Relaxed structures from a DFT study of interstitial H next to interstitial H in C (Fd-3m)

They can include metastable forms, forms that only their symmetry keeps from distorting, and reference structures, such as a clean host or a free molecule. Many lattices were held, and may come from another functional. Learned potentials proposed many of the starting structures, and made any amorphous part.

A supercell with the defect (96 C and 2 H atoms), relaxed in r2SCAN:
98
Lattice="-7.1196 3.5598 3.5598 -7.1196 -5.3397 1.7799 0 1.7799 8.8994" pbc="T T T"
C -4.005 -2.215 1.338
C -2.233 -0.443 1.325
C -6.678 -4.89 2.233
C -4.898 -3.096 2.243
C -3.122 -1.332 2.223
C -1.347 0.439 2.214
C -4.896 0.451 2.22
C -7.564 -4.007 3.117
C -5.781 -2.217 3.122
C -7.552 -0.436 3.112
C -4.004 -0.444 3.115
C -5.777 1.341 3.112
C -2.189 1.328 3.148
C -6.674 -3.117 4.01
C -8.438 -1.329 4.011
C -4.896 -1.334 4.006
C -6.671 0.446 4
C -3.112 0.444 4.011
C -8.456 2.23 4.001
C -4.894 2.226 4.015
C -10.17 -3.142 4.071
C -11.114 -2.216 4.939
C -7.552 -2.227 4.903
C -4.004 -2.224 4.895
C -5.78 -0.452 4.887
C -9.34 -0.443 4.896
C -2.226 -0.447 4.892
C -7.566 1.332 4.884
C -4.003 1.331 4.896
C -5.788 3.112 4.895
C -8.436 -3.12 5.805
C -10.23 -1.33 5.802
C -6.671 -1.34 5.786
C -3.112 -1.329 5.784
C -8.458 0.442 5.782
C -4.899 0.428 5.768
C -1.334 0.445 5.784
C -6.686 2.213 5.769
C -3.119 2.223 5.789
C -5.789 1.297 6.636
C -7.595 3.105 6.64
C -7.552 -4.018 6.679
C -9.337 -2.228 6.685
C -5.777 -2.226 6.679
C -7.566 -0.455 6.67
C -11.125 -0.441 6.684
C -4.003 -0.443 6.67
C -9.353 1.331 6.669
C -2.224 1.336 6.675
C -4.93 2.174 7.515
C -6.72 3.973 7.521
C -6.667 -3.118 7.571
C -12.021 -1.339 7.567
C -8.457 -1.339 7.569
C -4.894 -1.325 7.566
C -10.241 0.443 7.568
C -6.687 0.429 7.553
C -3.119 0.449 7.563
C -8.473 2.214 7.554
C -5.939 2.953 8.295
C -7.597 1.299 8.444
C -4.02 1.336 8.445
C -11.14 -2.234 8.455
C -7.563 -2.224 8.458
C -12.907 -0.46 8.457
C -9.353 -0.455 8.455
C -5.788 -0.444 8.451
C -0.443 1.339 8.455
H -5.348 3.536 8.889
C -8.457 -3.113 9.347
C -10.246 -1.34 9.347
C -6.678 -1.327 9.35
C -8.467 0.433 9.338
C -4.901 0.447 9.341
C -6.722 2.179 9.313
C -3.126 2.228 9.339
C -12.016 0.441 9.35
C -9.347 -2.223 10.236
C -11.068 -0.39 10.219
C -7.564 -0.442 10.231
C -5.788 1.337 10.219
C -9.308 1.37 10.227
C -7.552 3.12 10.221
C -5.789 -2.186 10.272
C -3.948 3.1 10.289
C -8.446 -1.334 11.126
C -6.674 0.45 11.122
C -10.17 0.512 11.098
C -8.436 2.245 11.12
C -6.667 4.011 11.121
C -11.702 -1.018 11.439
H -11.115 -0.436 12.021
C -9.298 -0.437 12.022
C -11.113 1.381 12.022
C -9.337 3.126 12.011
C -12.913 -0.383 12.074
C -10.229 2.242 12.909
C -12.041 0.514 12.973

A supercell with the defect (96 C and 2 H atoms), relaxed in HSE06:
98
Lattice="-7.1196 3.5598 3.5598 -7.1196 -5.3397 1.7799 0 1.7799 8.8994" pbc="T T T"
C -4.006 -2.215 1.338
C -2.233 -0.443 1.325
C -6.678 -4.89 2.233
C -4.897 -3.096 2.243
C -3.122 -1.332 2.223
C -1.347 0.439 2.214
C -4.896 0.451 2.221
C -7.564 -4.007 3.117
C -5.781 -2.217 3.122
C -7.553 -0.436 3.112
C -4.005 -0.443 3.115
C -5.778 1.34 3.112
C -2.189 1.327 3.148
C -6.674 -3.117 4.01
C -8.438 -1.329 4.011
C -4.896 -1.334 4.006
C -6.671 0.446 4
C -3.112 0.444 4.011
C -8.456 2.23 4.001
C -4.894 2.226 4.014
C -10.17 -3.142 4.071
C -11.114 -2.216 4.938
C -7.553 -2.227 4.902
C -4.005 -2.224 4.895
C -5.78 -0.452 4.887
C -9.341 -0.443 4.896
C -2.226 -0.447 4.892
C -7.567 1.332 4.884
C -4.003 1.331 4.896
C -5.788 3.112 4.895
C -8.436 -3.119 5.805
C -10.229 -1.33 5.802
C -6.671 -1.34 5.786
C -3.112 -1.329 5.784
C -8.458 0.442 5.782
C -4.899 0.427 5.767
C -1.334 0.444 5.784
C -6.686 2.213 5.769
C -3.119 2.223 5.789
C -5.79 1.296 6.636
C -7.596 3.105 6.64
C -7.552 -4.018 6.679
C -9.338 -2.228 6.685
C -5.778 -2.226 6.679
C -7.567 -0.455 6.67
C -11.125 -0.441 6.684
C -4.003 -0.443 6.67
C -9.353 1.331 6.669
C -2.224 1.336 6.675
C -4.929 2.173 7.514
C -6.721 3.973 7.52
C -6.667 -3.117 7.571
C -12.021 -1.339 7.567
C -8.457 -1.339 7.569
C -4.894 -1.325 7.566
C -10.241 0.442 7.568
C -6.687 0.429 7.553
C -3.118 0.449 7.563
C -8.473 2.214 7.554
C -5.94 2.952 8.294
C -7.597 1.298 8.444
C -4.02 1.336 8.445
C -11.14 -2.235 8.455
C -7.563 -2.224 8.457
C -12.908 -0.46 8.457
C -9.354 -0.455 8.455
C -5.788 -0.444 8.451
C -0.444 1.339 8.455
H -5.348 3.532 8.887
C -8.457 -3.113 9.346
C -10.246 -1.341 9.347
C -6.678 -1.327 9.349
C -8.467 0.433 9.338
C -4.901 0.447 9.34
C -6.723 2.178 9.313
C -3.126 2.228 9.339
C -12.016 0.441 9.35
C -9.347 -2.223 10.236
C -11.067 -0.389 10.22
C -7.564 -0.442 10.231
C -5.789 1.337 10.219
C -9.308 1.37 10.227
C -7.552 3.12 10.221
C -5.79 -2.186 10.272
C -3.947 3.102 10.289
C -8.446 -1.334 11.125
C -6.674 0.449 11.122
C -10.17 0.512 11.098
C -8.436 2.245 11.12
C -6.667 4.011 11.121
C -11.697 -1.013 11.444
H -11.109 -0.429 12.027
C -9.299 -0.437 12.022
C -11.114 1.38 12.022
C -9.337 3.126 12.011
C -12.912 -0.383 12.075
C -10.229 2.242 12.909
C -12.04 0.514 12.973

A supercell with the defect (96 C and 2 H atoms), relaxed in PBEsol:
98
Lattice="-7.1196 3.5598 3.5598 -7.1196 -5.3397 1.7799 0 1.7799 8.8994" pbc="T T T"
C -4.006 -2.215 1.338
C -2.234 -0.443 1.324
C -6.679 -4.89 2.233
C -4.897 -3.096 2.244
C -3.122 -1.332 2.223
C -1.348 0.439 2.214
C -4.897 0.45 2.22
C -7.564 -4.007 3.117
C -5.782 -2.217 3.122
C -7.553 -0.436 3.112
C -4.004 -0.443 3.115
C -5.778 1.34 3.112
C -2.188 1.327 3.149
C -6.674 -3.117 4.01
C -8.438 -1.329 4.011
C -4.896 -1.334 4.005
C -6.671 0.446 4
C -3.112 0.444 4.011
C -8.456 2.23 4.001
C -4.894 2.226 4.014
C -10.17 -3.141 4.071
C -11.114 -2.217 4.938
C -7.553 -2.227 4.902
C -4.004 -2.224 4.895
C -5.78 -0.452 4.886
C -9.34 -0.443 4.896
C -2.226 -0.447 4.892
C -7.567 1.331 4.884
C -4.003 1.331 4.896
C -5.788 3.112 4.895
C -8.436 -3.119 5.805
C -10.229 -1.33 5.802
C -6.671 -1.34 5.786
C -3.112 -1.329 5.783
C -8.458 0.442 5.782
C -4.899 0.427 5.767
C -1.334 0.444 5.784
C -6.686 2.213 5.769
C -3.119 2.222 5.789
C -5.79 1.296 6.635
C -7.596 3.105 6.639
C -7.551 -4.018 6.679
C -9.337 -2.228 6.685
C -5.778 -2.226 6.679
C -7.567 -0.455 6.67
C -11.125 -0.441 6.684
C -4.003 -0.443 6.669
C -9.353 1.33 6.669
C -2.223 1.336 6.675
C -4.929 2.173 7.514
C -6.72 3.974 7.521
C -6.667 -3.117 7.571
C -12.021 -1.339 7.567
C -8.457 -1.339 7.569
C -4.894 -1.325 7.565
C -10.241 0.443 7.568
C -6.687 0.429 7.553
C -3.119 0.449 7.562
C -8.473 2.214 7.554
C -5.943 2.949 8.291
C -7.598 1.298 8.444
C -4.02 1.336 8.444
C -11.14 -2.235 8.455
C -7.563 -2.224 8.457
C -12.908 -0.46 8.457
C -9.354 -0.455 8.455
C -5.788 -0.444 8.451
C -0.443 1.339 8.455
H -5.342 3.538 8.894
C -8.457 -3.113 9.346
C -10.247 -1.341 9.347
C -6.679 -1.327 9.349
C -12.016 0.441 9.35
C -8.468 0.432 9.338
C -4.901 0.447 9.34
C -6.723 2.178 9.314
C -3.126 2.228 9.339
C -9.347 -2.223 10.235
C -11.068 -0.39 10.219
C -7.565 -0.442 10.231
C -5.789 1.337 10.219
C -9.307 1.37 10.226
C -7.552 3.12 10.221
C -5.79 -2.186 10.273
C -3.947 3.1 10.289
C -8.446 -1.334 11.125
C -6.674 0.449 11.122
C -10.17 0.512 11.099
C -8.435 2.246 11.12
C -6.667 4.011 11.121
C -11.703 -1.019 11.437
H -11.105 -0.425 12.032
C -9.298 -0.437 12.022
C -11.114 1.38 12.022
C -9.337 3.126 12.011
C -12.913 -0.383 12.075
C -10.229 2.242 12.909
C -12.04 0.514 12.973

A supercell with the defect (96 C and 2 H atoms), relaxed in RPBE:
98
Lattice="-7.1196 3.5598 3.5598 -7.1196 -5.3397 1.7799 0 1.7799 8.8994" pbc="T T T"
C -4.005 -2.215 1.338
C -2.233 -0.443 1.325
C -6.679 -4.89 2.233
C -4.897 -3.096 2.244
C -3.122 -1.332 2.223
C -1.348 0.439 2.214
C -4.897 0.45 2.221
C -7.564 -4.007 3.117
C -5.782 -2.217 3.122
C -7.553 -0.436 3.112
C -4.004 -0.444 3.115
C -5.778 1.34 3.112
C -2.189 1.327 3.149
C -6.674 -3.117 4.01
C -8.438 -1.329 4.011
C -4.896 -1.334 4.006
C -6.671 0.446 4
C -3.112 0.444 4.011
C -8.456 2.23 4.001
C -4.894 2.226 4.014
C -10.17 -3.141 4.071
C -11.114 -2.217 4.938
C -7.553 -2.227 4.902
C -4.004 -2.224 4.895
C -5.78 -0.452 4.887
C -9.341 -0.443 4.896
C -2.226 -0.447 4.892
C -7.567 1.331 4.884
C -4.003 1.331 4.896
C -5.788 3.112 4.895
C -8.436 -3.119 5.805
C -10.229 -1.33 5.802
C -6.671 -1.34 5.786
C -3.112 -1.329 5.783
C -8.458 0.442 5.782
C -4.899 0.427 5.767
C -1.334 0.445 5.784
C -6.686 2.213 5.77
C -3.119 2.223 5.789
C -5.79 1.297 6.636
C -7.595 3.105 6.64
C -7.552 -4.017 6.679
C -9.338 -2.228 6.685
C -5.778 -2.226 6.679
C -7.567 -0.455 6.67
C -11.125 -0.441 6.684
C -4.003 -0.443 6.669
C -9.353 1.331 6.669
C -2.223 1.336 6.675
C -4.928 2.174 7.515
C -6.72 3.975 7.521
C -6.668 -3.117 7.571
C -12.021 -1.339 7.567
C -8.457 -1.339 7.569
C -4.894 -1.325 7.565
C -10.241 0.443 7.568
C -6.687 0.429 7.553
C -3.118 0.449 7.563
C -8.473 2.214 7.554
C -5.94 2.952 8.294
C -7.597 1.298 8.444
C -4.02 1.336 8.445
C -11.14 -2.234 8.455
C -7.563 -2.224 8.457
C -12.907 -0.459 8.457
C -9.354 -0.455 8.455
C -5.788 -0.444 8.451
C -0.444 1.339 8.455
H -5.344 3.537 8.892
C -8.457 -3.113 9.346
C -10.246 -1.341 9.347
C -6.679 -1.327 9.349
C -12.016 0.441 9.349
C -8.467 0.432 9.338
C -4.901 0.447 9.341
C -6.722 2.179 9.314
C -3.126 2.227 9.339
C -9.347 -2.223 10.236
C -11.068 -0.39 10.217
C -7.565 -0.442 10.231
C -5.789 1.337 10.22
C -9.308 1.37 10.226
C -7.552 3.12 10.221
C -5.79 -2.186 10.272
C -3.948 3.099 10.289
C -8.447 -1.334 11.125
C -6.674 0.449 11.122
C -10.17 0.512 11.099
C -8.436 2.245 11.12
C -6.668 4.011 11.121
C -11.703 -1.019 11.438
H -11.109 -0.429 12.027
C -9.299 -0.437 12.022
C -11.114 1.38 12.022
C -9.337 3.126 12.011
C -12.914 -0.383 12.074
C -10.229 2.242 12.909
C -12.04 0.514 12.972
